Relaxed crystal structures

Zr2AlC (P63/mmc), relaxed in r2SCANh:
{"group": "P6_3/mmc", "cell": {"a": 3.314, "c": 14.571}, "sites": [["Zr", "4f", "1/3", "2/3", 0.5865], ["Al", "2c", "1/3", "2/3", 0.25], ["C", "2a", 0, 0, 0]]}

Zr4Al2S (R-3m), relaxed in r2SCAN:
{"group": "R-3m", "cell": {"a": 3.342, "c": 45.042}, "sites": [["Zr", "6c", 0, 0, 0.2391], ["Zr", "6c", 0, 0, 0.3731], ["Al", "6c", 0, 0, 0.1449], ["S", "3a", 0, 0, 0]]}
